Relaxed point defects in ScGaO3 (P63cm)

Each is one defect in a periodic cell, named by the atoms that it adds and removes. Nearby atoms may have rearranged, and its site needn't be the most stable one. Unless it was free, the lattice is the bulk crystal's, which may come from another functional.

Sc in place of one O atom (Ga18O53Sc19, charge -1), loosely relaxed in r2SCAN:
90
Lattice="8.579 4.9531 0 0 9.9061 0 0 0 11.5071" pbc="T T T"
Sc 2.868 1.662 0.488
Sc 5.718 3.301 0.467
Sc 5.724 6.589 0.49
Sc 2.862 8.256 0.515
Sc 8.568 11.559 0.492
O 1.76 3.405 0.816
O 7.786 6.673 0.822
O 7.61 9.728 0.82
O 4.573 4.913 1.225
O 1.984 6.427 1.244
O 4.884 8.408 1.241
O 1.719 9.931 1.245
O 4.886 11.412 1.218
O 7.69 13.391 1.225
Sc -0.001 3.298 1.784
O 2.908 1.697 2.888
O 5.726 6.535 2.869
O 2.864 8.255 2.911
O 8.521 11.581 2.874
O 5.719 13.202 2.935
Ga 4.774 4.944 3.175
Ga 1.875 6.564 3.159
Ga 4.826 8.246 3.157
Ga 1.89 9.959 3.161
Ga 4.765 11.559 3.175
Ga 7.618 13.201 3.177
Ga 1.759 3.267 3.476
O 2.924 4.963 3.538
Ga 7.663 6.745 3.479
Ga 7.75 9.8 3.485
O 5.689 9.954 3.52
O 8.558 14.795 3.535
O 4.976 4.96 5.101
O 1.771 6.746 5.056
O 4.715 8.068 5.054
O 2.097 9.952 5.058
O 4.663 11.73 5.106
O 7.529 13.024 5.103
O 1.869 3.176 5.319
O 7.536 6.698 5.321
O 7.757 9.939 5.325
Sc 2.906 4.981 5.776
Sc 0.003 9.852 5.776
Sc 5.676 9.931 5.773
Sc 2.862 8.255 6.144
Sc 5.721 13.206 6.245
Sc 0.002 3.302 6.34
Sc 5.693 6.555 6.274
Sc 2.918 11.556 6.271
Sc 8.554 11.607 6.277
O 0.882 1.473 6.994
O 3.776 3.484 7.027
O 6.851 4.893 7.03
O 1.146 4.98 6.994
O 3.675 6.495 6.999
O 0.931 8.431 7.002
O 6.557 8.406 6.994
O 3.98 9.839 7
O 6.537 11.432 7.031
O 5.675 6.551 8.582
O 2.931 11.545 8.581
O 8.558 11.626 8.584
O 5.72 3.302 8.701
O 2.862 8.255 8.713
Ga 1.022 1.499 8.797
O 0.002 3.304 8.769
Ga 1.052 5.088 8.798
Ga 6.508 8.274 8.798
Ga 3.845 3.293 8.924
Ga 6.648 4.93 8.926
Ga 3.811 6.62 8.935
Ga 0.97 8.251 8.938
Ga 3.803 9.896 8.935
Ga 6.667 11.591 8.927
O 2.932 4.95 9.198
O 5.689 9.972 9.201
O 8.541 14.801 9.202
O 1.184 1.631 10.613
O 0.856 5.162 10.613
O 6.541 8.065 10.613
O 3.916 3.131 10.803
O 6.471 4.947 10.806
O 3.895 6.759 10.829
O 1.049 8.106 10.831
O 3.635 9.897 10.827
O 6.771 11.732 10.808
Sc 0.001 3.302 10.862
Sc 2.874 4.951 11.503
Sc 5.714 9.919 11.505
Sc 8.571 14.847 11.505

Sc in place of one O atom (Ga18O53Sc19, charge -3), relaxed in r2SCAN:
90
Lattice="8.579 4.9531 0 0 9.9061 0 0 0 11.5071" pbc="T T T"
Sc 5.656 6.643 0.449
Sc 8.519 8.305 0.376
Sc 8.532 11.507 0.384
Sc 2.874 1.706 0.458
Sc 2.871 8.225 0.471
Sc 5.667 13.157 0.458
O 7.661 6.502 0.979
O 1.795 9.919 1.044
O 7.675 13.309 0.984
O 1.835 3.55 1.076
O 1.867 6.387 1.092
O 4.887 8.446 1.12
O 7.444 9.906 1.133
O 4.895 11.357 1.108
O 4.58 4.942 1.191
O 2.978 2.111 2.565
O 2.938 7.893 2.632
O 5.646 6.693 2.841
O 8.528 8.269 2.848
O 8.543 11.517 2.85
O 5.679 13.086 2.85
Ga 7.622 6.433 2.857
Ga 7.655 13.36 2.867
Ga 2.367 9.94 2.962
Ga 1.812 3.362 3.092
Ga 4.801 4.927 3.082
Ga 1.827 6.557 3.101
Ga 4.67 8.438 3.085
Ga 7.692 9.897 3.105
Ga 4.643 11.32 3.083
O 2.824 4.957 3.43
O 5.923 9.872 3.504
Sc 0.245 9.919 4.425
O 1.814 3.122 5.027
O 4.931 4.945 4.981
O 1.817 6.775 5.037
O 4.667 8.124 5.037
O 4.677 11.677 5.042
O 7.888 9.908 5.082
O 7.704 6.474 5.426
O 7.711 13.341 5.431
O 1.863 9.893 5.546
Sc 2.859 4.949 5.7
Sc 5.753 9.902 5.703
Sc 5.724 6.607 6.091
Sc 5.725 13.193 6.093
Sc 0.013 3.29 6.178
Sc 0.016 6.611 6.181
Sc 2.906 8.247 6.223
Sc 2.907 11.551 6.217
Sc 8.496 4.94 6.866
O 6.584 8.386 6.928
O 6.588 11.42 6.929
O 3.748 3.464 6.953
O 1.164 4.949 6.965
O 3.753 6.43 6.958
O 4.046 9.904 6.982
O 0.99 1.695 7.155
O 6.514 4.954 7.152
O 0.994 8.199 7.165
O 5.684 6.665 8.719
O 2.933 8.247 8.67
O 8.536 8.301 8.655
O 8.537 11.511 8.656
O 2.929 11.563 8.67
O 5.683 13.144 8.711
Ga 0.945 4.953 8.841
Ga 3.819 3.306 8.876
Ga 3.821 6.598 8.88
Ga 6.654 8.27 8.853
Ga 3.842 9.905 8.887
Ga 6.657 11.541 8.855
Ga 1.025 1.779 8.986
Ga 6.485 4.951 9.015
O 8.538 4.95 9.027
Ga 1.03 8.123 8.996
O 5.733 9.908 9.126
O 2.861 4.953 9.17
O 0.742 4.963 10.69
O 6.72 8.127 10.724
O 3.66 9.904 10.742
O 6.731 11.682 10.726
O 1.034 1.796 10.778
O 3.867 3.177 10.78
O 6.459 4.948 10.812
O 3.863 6.735 10.783
O 1.041 8.116 10.787
Sc 5.703 9.907 11.421
Sc 2.801 4.957 11.476
Sc 0.021 9.909 11.465

Sc in place of one O atom (Ga18O53Sc19, charge +2, atomic moments summing to 0.7 μB), loosely relaxed in r2SCAN:
90
Lattice="8.579 4.9531 0 0 9.9061 0 0 0 11.5071" pbc="T T T"
Sc 2.905 4.968 0.044
Sc 5.734 9.879 0.042
Sc 8.54 8.282 0.327
Sc 0.011 6.591 0.493
Sc 5.733 6.572 0.513
Sc 2.895 8.22 0.462
Sc 5.719 13.176 0.534
O 1.835 9.921 0.864
O 2.002 6.446 1.25
O 4.854 8.356 1.249
O 4.683 11.395 1.173
O 7.766 13.363 1.224
O 1.978 3.066 1.304
O 4.611 4.939 1.266
O 7.801 6.403 1.306
O 7.497 9.866 1.253
Sc 1.136 1.246 2.074
O 0 6.604 2.931
O 5.668 6.607 2.924
O 2.809 8.342 2.903
O 5.746 13.156 2.87
O 0.036 3.227 3.009
Ga 4.714 11.53 3.098
Ga 4.794 4.904 3.187
Ga 1.901 6.658 3.17
Ga 4.729 8.268 3.166
Ga 7.642 9.888 3.171
Ga 7.66 13.238 3.162
Ga 1.986 3.414 3.263
O 2.758 11.382 3.334
Ga 7.461 6.651 3.353
O 5.715 9.901 3.445
O 2.886 5.028 3.461
O 0.133 9.976 3.522
Ga 2.17 9.635 4.162
O 4.746 11.713 5.043
O 1.822 3.259 5.121
O 4.939 4.935 5.082
O 1.855 6.774 5.084
O 4.653 8.116 5.083
O 7.791 9.889 5.07
O 7.559 13.106 5.069
O 7.524 6.742 5.191
Sc 2.867 4.999 5.788
Sc 5.731 9.917 5.76
Sc 8.475 4.936 5.895
Sc 2.932 1.756 6.09
Sc 8.575 11.552 6.206
Sc 5.734 13.184 6.212
Sc 0.002 3.344 6.267
Sc 5.701 6.613 6.265
Sc 2.904 8.161 6.374
O 1.012 1.476 6.95
O 3.715 3.387 7.01
O 6.804 4.948 7.02
O 1.126 4.988 6.997
O 3.757 6.408 7.04
O 0.898 8.394 6.981
O 6.56 8.41 6.998
O 3.896 9.979 6.958
O 6.606 11.417 6.984
O 0.009 3.296 8.606
O 2.897 8.217 8.642
O 0.002 6.579 8.666
O 5.735 6.603 8.682
O 5.734 13.193 8.66
Ga 0.951 1.626 8.838
Ga 3.882 9.872 8.838
Ga 3.847 3.34 8.895
Ga 0.967 4.949 8.911
Ga 6.644 4.936 8.93
Ga 0.978 8.199 8.887
Ga 6.689 8.25 8.909
Ga 6.694 11.558 8.925
Ga 3.845 6.584 8.966
O 2.905 11.551 9.017
O 8.574 14.805 9.14
O 2.86 4.957 9.221
O 5.774 9.907 9.188
O 0.899 1.792 10.719
O 3.781 9.727 10.723
O 3.979 3.283 10.8
O 0.832 4.909 10.833
O 6.505 4.942 10.823
O 1.036 8.03 10.766
O 6.749 8.085 10.819
O 6.752 11.683 10.85
O 3.924 6.687 10.854
Sc 2.952 11.506 11.34
Sc 8.532 14.731 11.325

Sc in place of one O atom (Ga18O53Sc19, charge +4, atomic moments summing to 0.6 μB), loosely relaxed in r2SCAN:
90
Lattice="8.579 4.9531 0 0 9.9061 0 0 0 11.5071" pbc="T T T"
Sc 5.714 9.905 0.005
Sc 2.857 4.952 0.076
Sc 2.863 1.679 0.164
Sc 2.864 8.225 0.16
Sc 5.725 3.316 0.461
Sc 5.726 6.587 0.462
Sc 8.574 8.252 0.491
Sc 8.575 11.558 0.491
O 1.789 9.903 0.925
O 4.608 4.951 1.25
O 4.729 8.375 1.197
O 4.73 11.435 1.196
O 2.044 3.305 1.283
O 7.733 6.437 1.253
O 2.046 6.601 1.283
O 7.418 9.906 1.27
O 7.734 13.373 1.253
Ga 1.648 9.904 2.67
O 0.003 3.306 2.929
O 0.005 6.594 2.929
O 5.724 6.596 2.906
O 5.726 13.21 2.906
Ga 4.798 8.195 3.035
Ga 4.797 11.614 3.034
Ga 4.737 4.95 3.147
Ga 1.9 3.257 3.178
Ga 1.901 6.645 3.178
Ga 7.619 6.626 3.164
O 2.766 8.488 3.207
Ga 7.624 9.904 3.155
O 2.767 11.323 3.201
Ga 7.622 13.182 3.164
O 2.822 4.95 3.453
O 0.032 9.905 3.51
O 5.636 9.904 3.471
Sc 3.525 9.906 4.626
O 4.921 4.952 5.03
O 4.586 8.168 5.04
O 4.585 11.642 5.037
O 1.834 3.16 5.092
O 1.836 6.744 5.093
O 7.527 6.741 5.054
O 7.789 9.905 5.054
O 7.528 13.068 5.054
Sc 2.84 4.95 5.722
Sc 8.478 4.952 5.798
Sc 5.933 9.905 5.897
Sc 5.725 3.328 6.187
Sc 5.728 6.576 6.188
Sc 8.578 8.26 6.227
Sc 8.578 11.55 6.227
Sc 2.79 1.914 6.483
Sc 2.794 7.985 6.483
O 3.74 9.904 6.776
O 0.853 1.494 6.978
O 3.771 3.539 7.023
O 6.809 4.95 6.97
O 1.115 4.952 6.985
O 3.772 6.361 7.024
O 0.857 8.411 6.976
O 6.581 8.36 6.974
O 6.579 11.45 6.974
O 8.553 8.275 8.626
O 8.553 11.539 8.622
O 2.868 1.693 8.675
O 5.741 6.602 8.652
O 2.869 8.212 8.676
O 5.739 13.21 8.653
Ga 3.805 9.906 8.807
Ga 0.9 1.671 8.899
Ga 3.852 3.37 8.936
Ga 0.933 4.954 8.941
Ga 6.657 4.952 8.912
Ga 3.854 6.535 8.936
Ga 0.9 8.237 8.896
Ga 6.669 8.244 8.936
Ga 6.668 11.568 8.935
O 5.696 9.906 9.065
O 2.823 4.954 9.235
O 8.561 4.954 9.178
O 3.702 9.905 10.685
O 0.969 1.841 10.756
O 3.925 3.224 10.798
O 6.487 4.952 10.807
O 3.928 6.679 10.798
O 0.968 8.062 10.754
O 6.731 8.141 10.829
O 6.733 11.669 10.828
O 0.799 4.952 10.874
Sc 8.514 4.952 11.432

Ga in place of one O atom (Ga19O53Sc18, charge +1), loosely relaxed in r2SCAN:
90
Lattice="8.579 4.9531 0 0 9.9061 0 0 0 11.5071" pbc="T T T"
Sc 0.015 3.308 0.046
Sc 0.015 9.876 0.006
Sc 5.73 3.308 0.429
Sc 0.008 6.639 0.429
Sc 2.896 11.529 0.422
Sc 5.695 6.617 0.459
Sc 2.859 8.25 0.487
O 7.492 9.859 0.944
O 1.914 3.423 1.036
O 4.592 4.931 1.21
O 1.98 6.453 1.238
O 7.788 6.625 1.217
O 4.858 8.43 1.244
O 1.747 9.902 1.235
O 4.893 11.427 1.195
O 7.711 13.362 1.228
Ga 7.325 9.814 2.759
O 8.474 11.448 2.849
O 2.917 11.536 2.843
Ga 1.927 3.23 2.889
O 5.727 3.312 2.904
O 5.678 6.548 2.859
O 2.834 8.214 2.926
Ga 7.547 6.414 3.029
Ga 4.733 4.923 3.145
Ga 1.844 6.53 3.139
Ga 1.917 9.899 3.142
Ga 4.746 8.247 3.153
Ga 4.747 11.622 3.162
Ga 7.62 13.116 3.157
O 2.853 4.863 3.436
O 8.555 14.78 3.444
O 5.581 9.987 3.48
Ga 8.564 8.424 4.069
O 7.673 6.881 4.919
O 4.935 4.973 5.043
O 1.798 6.703 5.025
O 4.726 8.103 5.041
O 2.068 9.951 5.032
O 4.661 11.754 5.078
O 7.561 13.034 5.059
O 1.696 3.224 5.333
O 7.902 9.774 5.3
Sc 2.859 4.935 5.763
Sc 0.028 9.879 5.751
Sc 5.735 9.915 5.762
Sc 2.865 1.679 6.222
Sc 5.728 3.315 6.206
Sc 0.01 6.603 6.229
Sc 5.68 6.601 6.211
Sc 2.868 8.256 6.167
Sc 0.07 3.353 6.668
O 6.865 5.003 6.932
O 3.765 3.465 6.991
O 3.734 6.49 6.963
O 0.905 8.409 6.957
O 6.587 8.355 7.034
O 3.985 9.886 6.954
O 6.586 11.416 6.973
O 0.836 1.458 7.054
O 1.195 5.034 7.113
O 5.748 3.339 8.624
O 5.696 6.569 8.635
O 2.862 8.256 8.648
O 2.89 11.564 8.622
O 8.564 11.614 8.647
O 0.022 3.326 8.842
Ga 0.997 1.576 8.914
Ga 3.847 3.311 8.896
Ga 6.679 4.965 8.896
Ga 1.016 5.067 8.946
Ga 3.818 6.622 8.904
Ga 6.596 8.241 8.905
Ga 0.969 8.264 8.895
Ga 3.807 9.905 8.873
Ga 6.67 11.59 8.887
O 2.928 4.969 9.229
O 5.709 9.933 9.188
O 8.564 14.822 9.208
O 6.656 8.065 10.749
O 1.081 1.694 10.763
O 3.92 3.142 10.779
O 6.531 4.995 10.819
O 0.856 5.065 10.771
O 3.905 6.78 10.817
O 1.054 8.125 10.806
O 3.627 9.897 10.777
O 6.751 11.741 10.767
Sc 5.67 9.936 11.436
Sc 2.902 4.969 11.492

Ga in place of one O atom (Ga19O53Sc18, charge +3), relaxed in r2SCAN:
90
Lattice="8.579 4.9531 0 0 9.9061 0 0 0 11.5071" pbc="T T T"
Sc 0 3.302 0.145
Sc 5.719 3.302 0.412
Sc 0.018 6.635 0.424
Sc 5.683 6.604 0.424
Sc 2.876 11.526 0.426
Sc 2.859 8.255 0.479
O 1.872 3.436 1.183
O 4.593 4.926 1.224
O 1.987 6.458 1.244
O 7.756 6.565 1.179
O 4.853 8.399 1.244
O 7.526 9.812 1.179
O 1.738 9.909 1.244
O 4.877 11.419 1.224
O 7.689 13.373 1.224
O 5.718 3.301 2.924
O 5.701 6.57 2.882
O 2.859 8.254 2.924
O 2.899 11.558 2.878
O 8.558 11.588 2.882
Ga 2.148 3.336 2.984
Ga 7.536 6.379 2.981
Ga 7.475 10.094 2.981
Ga 4.785 4.938 3.149
Ga 1.901 6.615 3.144
Ga 4.759 8.247 3.144
Ga 1.918 9.905 3.144
Ga 4.77 11.58 3.149
Ga 7.603 13.199 3.149
O 2.902 4.964 3.463
O 5.69 9.938 3.465
O 8.565 14.817 3.463
Ga 8.576 8.254 4.081
O 1.678 3.179 4.976
O 1.805 6.725 5.036
O 7.633 6.862 4.982
O 4.712 8.108 5.036
O 7.846 9.769 4.981
O 2.059 9.935 5.035
O 4.944 4.967 5.055
O 4.664 11.704 5.054
O 7.548 13.047 5.055
Sc 2.879 4.983 5.768
Sc 0.014 9.874 5.768
Sc 5.685 9.907 5.768
Sc 5.718 3.301 6.207
Sc 0.017 6.645 6.22
Sc 5.675 6.598 6.22
Sc 2.859 8.255 6.176
Sc 2.886 11.52 6.221
Sc 8.578 8.254 6.649
O 3.688 3.44 6.942
O 6.852 4.991 6.943
O 6.616 11.382 6.943
O 0.872 1.51 7.015
O 1.116 4.951 7.014
O 3.718 6.473 6.959
O 0.886 8.402 6.959
O 6.591 8.396 7.015
O 3.974 9.892 6.959
O 5.718 3.303 8.6
O 0.001 6.635 8.623
O 5.693 6.591 8.624
O 2.86 8.257 8.641
O 2.885 11.544 8.624
O 0 3.303 8.785
Ga 0.997 1.588 8.921
Ga 3.816 3.3 8.887
Ga 0.987 5.024 8.92
Ga 6.666 4.953 8.886
Ga 3.806 6.617 8.905
Ga 0.966 8.257 8.905
Ga 6.595 8.251 8.92
Ga 3.807 9.896 8.905
Ga 6.674 11.564 8.886
O 2.885 4.962 9.192
O 5.701 9.926 9.192
O 8.572 14.837 9.192
O 1.079 1.735 10.778
O 3.876 3.154 10.79
O 0.819 5.02 10.778
O 6.51 4.971 10.789
O 3.888 6.753 10.809
O 1.043 8.115 10.808
O 6.681 8.105 10.777
O 3.645 9.898 10.809
O 6.769 11.688 10.79
Sc 2.882 4.973 11.497
Sc 0.005 9.877 11.496
Sc 5.69 9.915 11.496

Ga in place of one O atom (Ga19O53Sc18, charge +5), loosely relaxed in r2SCAN:
90
Lattice="8.579 4.9531 0 0 9.9061 0 0 0 11.5071" pbc="T T T"
Sc 5.732 9.906 0.042
Sc 2.89 4.954 0.064
Sc 2.877 1.681 0.162
Sc 2.878 8.226 0.16
Sc 0.013 3.292 0.477
Sc 5.743 3.319 0.46
Sc 0.014 6.613 0.478
Sc 5.744 6.586 0.46
O 1.817 9.905 0.952
O 4.623 4.952 1.237
O 7.76 6.432 1.248
O 4.723 8.367 1.215
O 4.722 11.445 1.214
O 7.761 13.379 1.249
O 2.076 3.26 1.312
O 2.077 6.648 1.312
O 7.446 9.906 1.263
Ga 1.681 9.905 2.691
O 0.012 3.306 2.923
O 0.013 6.595 2.922
O 5.751 6.589 2.894
O 5.752 13.219 2.894
Ga 4.837 8.191 3.039
Ga 4.835 11.619 3.039
Ga 4.759 4.951 3.139
Ga 7.65 9.904 3.145
Ga 1.898 3.282 3.181
Ga 1.898 6.622 3.181
Ga 7.645 6.619 3.163
Ga 7.646 13.189 3.163
O 2.845 4.952 3.439
O 2.792 8.573 3.39
O 5.663 9.905 3.441
O 2.792 11.238 3.387
O 0.085 9.905 3.559
Ga 3.65 9.906 4.592
O 4.935 4.953 5.023
O 4.652 8.22 5.024
O 7.808 9.906 5.047
O 4.652 11.593 5.022
O 1.83 3.193 5.07
O 1.83 6.714 5.071
O 7.523 6.743 5.052
O 7.523 13.068 5.053
Sc 2.861 4.953 5.711
Sc 8.414 4.953 5.831
Sc 5.965 9.906 5.85
Sc 0.002 3.311 6.232
Sc 5.736 3.318 6.185
Sc 0.002 6.594 6.232
Sc 5.738 6.589 6.186
Sc 2.8 1.946 6.384
Sc 2.801 7.961 6.383
O 3.419 9.907 6.473
O 0.873 1.492 6.927
O 0.874 8.413 6.927
O 3.785 3.535 7.003
O 1.131 4.953 6.98
O 6.792 4.952 6.971
O 3.785 6.371 7.002
O 6.59 8.371 6.969
O 6.588 11.441 6.969
O 5.754 6.606 8.644
O 2.911 8.253 8.608
O 8.571 8.27 8.614
O 8.57 11.545 8.612
O 2.91 11.563 8.607
O 5.753 13.209 8.645
Ga 0.922 1.662 8.861
Ga 3.867 3.364 8.918
Ga 0.955 4.955 8.936
Ga 6.66 4.954 8.922
Ga 3.868 6.545 8.917
Ga 0.922 8.247 8.861
Ga 6.677 8.249 8.928
Ga 3.793 9.908 8.886
Ga 6.677 11.565 8.928
O 5.668 9.907 9.003
O 8.572 4.955 9.145
O 2.848 4.956 9.217
O 1.002 1.836 10.726
O 1 8.069 10.726
O 3.726 9.907 10.73
O 3.933 3.221 10.784
O 6.509 4.953 10.809
O 3.935 6.686 10.783
O 6.738 8.16 10.824
O 6.739 11.652 10.823
O 0.837 4.953 10.879
Sc 8.541 4.953 11.423

Ga in place of one O atom (Ga19O53Sc18, charge -1), loosely relaxed in r2SCAN:
90
Lattice="8.579 4.9531 0 0 9.9061 0 0 0 11.5071" pbc="T T T"
Sc 2.859 4.954 0.029
Sc 5.744 6.604 0.435
Sc 8.565 8.234 0.437
Sc 2.847 8.277 0.436
Sc 2.847 11.536 0.438
Sc 8.564 11.576 0.434
Sc 5.742 13.204 0.435
O 7.75 6.387 0.978
O 1.648 9.906 0.981
O 7.744 13.414 0.969
O 1.971 3.415 1.228
O 4.636 4.953 1.228
O 1.971 6.494 1.229
O 4.855 8.408 1.176
O 7.445 9.904 1.178
O 4.856 11.4 1.179
Ga 0.018 9.909 2.498
O 5.705 6.668 2.889
O 2.93 8.274 2.89
O 8.532 8.31 2.881
O 2.937 11.548 2.878
O 8.529 11.502 2.881
O 5.7 13.139 2.878
Ga 1.882 3.26 3.143
Ga 4.819 4.953 3.142
Ga 1.879 6.653 3.144
Ga 4.774 8.26 3.125
Ga 7.608 9.905 3.124
Ga 4.781 11.54 3.123
O 2.859 4.954 3.434
Ga 7.573 6.712 3.393
Ga 2.043 9.918 3.402
O 5.718 9.9 3.449
Ga 7.567 13.106 3.383
O 1.817 3.144 5.043
O 4.947 4.952 5.042
O 1.816 6.762 5.043
O 4.687 8.115 5.068
O 7.787 9.906 5.061
O 4.687 11.696 5.058
O 7.522 6.786 5.242
O 2.122 9.908 5.248
O 7.522 13.028 5.235
Sc 2.86 4.953 5.706
Sc 5.72 9.905 5.756
Sc 0.002 0.002 5.851
Sc 5.69 6.624 6.255
Sc 2.894 8.238 6.258
Sc 8.578 8.291 6.256
Sc 8.578 11.523 6.252
Sc 2.894 11.575 6.26
Sc 5.691 13.189 6.251
O 0.884 1.531 6.99
O 3.714 3.477 6.985
O 1.155 4.954 6.984
O 6.813 4.952 6.986
O 3.712 6.427 6.985
O 0.883 8.376 6.987
O 6.572 8.432 6.999
O 4.021 9.908 7
O 6.571 11.38 6.997
O 5.702 6.629 8.609
O 2.89 8.252 8.609
O 8.569 8.285 8.611
O 8.568 11.53 8.61
O 2.891 11.563 8.61
O 5.701 13.185 8.61
Ga 0.978 1.696 8.862
Ga 3.811 3.308 8.913
Ga 0.96 4.954 8.913
Ga 6.624 4.953 8.858
Ga 3.81 6.6 8.913
Ga 0.977 8.214 8.859
Ga 6.665 8.268 8.894
Ga 3.828 9.906 8.896
Ga 6.664 11.542 8.893
O -0.001 0.002 9.107
O 2.86 4.954 9.214
O 5.718 9.904 9.211
O 1.077 1.866 10.697
O 6.42 4.954 10.693
O 1.078 8.04 10.693
O 3.888 3.166 10.798
O 0.798 4.952 10.797
O 3.889 6.739 10.797
O 6.752 8.115 10.766
O 3.65 9.905 10.767
O 6.749 11.688 10.763
Sc 8.573 4.95 11.231
Sc 5.719 9.904 11.489

Ga in place of one O atom (Ga19O53Sc18, charge -3), loosely relaxed in r2SCAN:
90
Lattice="8.579 4.9531 0 0 9.9061 0 0 0 11.5071" pbc="T T T"
Sc 2.842 4.932 0.003
Sc 8.547 8.246 0.254
Sc 5.617 6.616 0.419
Sc 5.71 13.185 0.449
Sc 2.848 1.664 0.461
Sc 2.852 8.297 0.477
Sc 8.574 11.557 0.479
O 7.642 6.465 0.921
O 1.89 3.442 1.142
O 4.548 4.837 1.126
O 4.838 8.524 1.137
O 7.501 9.878 1.114
O 4.826 11.391 1.139
O 7.722 13.326 1.144
O 1.981 6.472 1.228
O 1.715 9.935 1.201
O 5.247 6.634 2.606
Ga 7.223 5.782 2.73
O 5.621 13.068 2.842
O 2.903 8.274 2.866
O 2.907 11.57 2.855
O 8.509 11.568 2.888
Ga 4.799 4.891 3.117
Ga 1.884 6.612 3.144
Ga 4.805 8.315 3.115
Ga 7.62 9.863 3.129
Ga 1.816 3.278 3.177
Ga 2.009 9.93 3.161
Ga 4.72 11.534 3.17
Ga 7.541 13.267 3.163
O 2.872 4.916 3.443
Ga 8.184 7.671 3.468
O 5.67 9.983 3.462
O 0.382 9.424 3.705
O 4.965 4.996 5.049
O 1.854 6.776 5.031
O 4.762 8.133 5.041
O 2.285 10.015 5.104
O 4.697 11.748 5.109
O 7.457 13.035 5.101
O 7.798 9.98 5.216
O 1.917 3.224 5.254
O 7.698 6.878 5.257
Sc 2.91 4.988 5.736
Sc 0.08 9.931 5.721
Sc 5.759 9.959 5.764
Sc 5.741 3.343 6.222
Sc 5.788 6.648 6.195
Sc 2.922 8.307 6.174
Sc 8.569 11.607 6.196
Sc 2.923 1.707 6.268
Sc 0.075 3.378 6.36
O 0.933 1.495 7.03
O 3.793 3.536 7.028
O 6.881 4.987 6.978
O 1.193 5.066 7.028
O 3.784 6.515 6.968
O 0.926 8.446 6.954
O 6.583 8.453 7.028
O 4.048 9.898 7.02
O 6.583 11.453 7.027
O 2.912 1.685 8.62
O 5.728 6.617 8.647
O 0.003 6.662 8.635
O 2.874 8.267 8.635
O 0.03 3.342 8.655
O 5.743 3.33 8.653
Ga 0.998 1.653 8.881
Ga 3.848 3.334 8.906
Ga 0.986 5.026 8.891
Ga 6.677 4.972 8.883
Ga 3.829 6.63 8.882
Ga 0.984 8.273 8.879
Ga 6.657 8.291 8.881
Ga 3.821 9.924 8.898
Ga 6.682 11.596 8.908
O 2.893 4.988 9.217
O 0.008 9.904 9.191
O 5.717 9.955 9.217
O 1.073 1.783 10.729
O 6.456 4.916 10.748
O 0.787 4.992 10.742
O 6.701 8.131 10.726
O 3.866 3.134 10.767
O 3.859 6.78 10.785
O 1.066 8.1 10.769
O 3.59 9.919 10.757
O 6.779 11.722 10.776
Sc 8.567 14.826 11.433
Sc 5.711 9.942 11.471

Ga in place of one O atom (Ga19O53Sc18, charge +2, atomic moments summing to 0.8 μB), loosely relaxed in r2SCAN:
90
Lattice="8.579 4.9531 0 0 9.9061 0 0 0 11.5071" pbc="T T T"
Sc 0.012 9.878 0.002
Sc 0.011 3.304 0.077
Sc 5.724 3.307 0.423
Sc 0.014 6.644 0.408
Sc 5.691 6.615 0.448
Sc 2.889 11.528 0.421
Sc 2.861 8.253 0.483
O 7.506 9.848 1.015
O 1.899 3.426 1.09
O 4.591 4.931 1.215
O 1.977 6.458 1.239
O 7.783 6.613 1.221
O 4.859 8.421 1.247
O 1.746 9.907 1.242
O 4.885 11.42 1.211
O 7.703 13.363 1.228
Ga 7.431 9.941 2.826
Ga 2.012 3.269 2.926
O 5.72 3.307 2.91
O 5.69 6.557 2.868
O 2.85 8.226 2.925
O 2.913 11.546 2.872
O 8.508 11.503 2.872
Ga 7.542 6.376 3.021
Ga 4.748 4.927 3.142
Ga 1.87 6.564 3.139
Ga 4.759 8.248 3.15
Ga 1.921 9.895 3.143
Ga 4.768 11.592 3.156
Ga 7.606 13.144 3.156
O 2.862 4.891 3.44
O 5.674 9.961 3.471
O 8.564 14.78 3.456
Ga 0.001 3.432 4.104
O 7.655 6.887 4.911
O 4.93 4.972 5.042
O 1.8 6.708 5.027
O 4.721 8.113 5.037
O 2.065 9.942 5.033
O 4.667 11.722 5.065
O 7.55 13.036 5.059
O 1.665 3.217 5.176
O 7.868 9.771 5.235
Sc 2.864 4.955 5.76
Sc 0.023 9.872 5.761
Sc 5.724 9.912 5.771
Sc 5.72 3.31 6.205
Sc 0.005 6.614 6.226
Sc 5.671 6.6 6.214
Sc 2.864 8.255 6.171
Sc 2.874 11.551 6.217
Sc 0.036 3.342 6.673
O 6.858 5.004 6.93
O 0.849 1.486 7.033
O 3.723 3.449 6.963
O 3.726 6.481 6.958
O 0.895 8.406 6.954
O 6.585 8.359 7.034
O 3.976 9.89 6.956
O 6.59 11.412 6.969
O 1.171 4.994 7.08
O 5.731 3.334 8.611
O 5.689 6.575 8.634
O 2.859 8.255 8.642
O 2.886 11.556 8.621
O 8.569 11.602 8.638
O 0.01 3.315 8.823
Ga 0.996 1.579 8.914
Ga 3.832 3.308 8.889
Ga 1.004 5.048 8.936
Ga 6.672 4.964 8.893
Ga 3.81 6.619 8.905
Ga 6.591 8.242 8.915
Ga 0.965 8.262 8.895
Ga 3.806 9.9 8.885
Ga 6.667 11.585 8.887
O 2.911 4.966 9.214
O 5.705 9.93 9.192
O 8.564 14.829 9.196
O 1.079 1.707 10.767
O 3.902 3.147 10.783
O 0.845 5.047 10.77
O 6.527 4.989 10.813
O 3.898 6.77 10.816
O 1.05 8.128 10.803
O 6.664 8.077 10.763
O 3.633 9.896 10.79
O 6.753 11.726 10.773
Sc 2.894 4.971 11.492
Sc 5.679 9.927 11.458
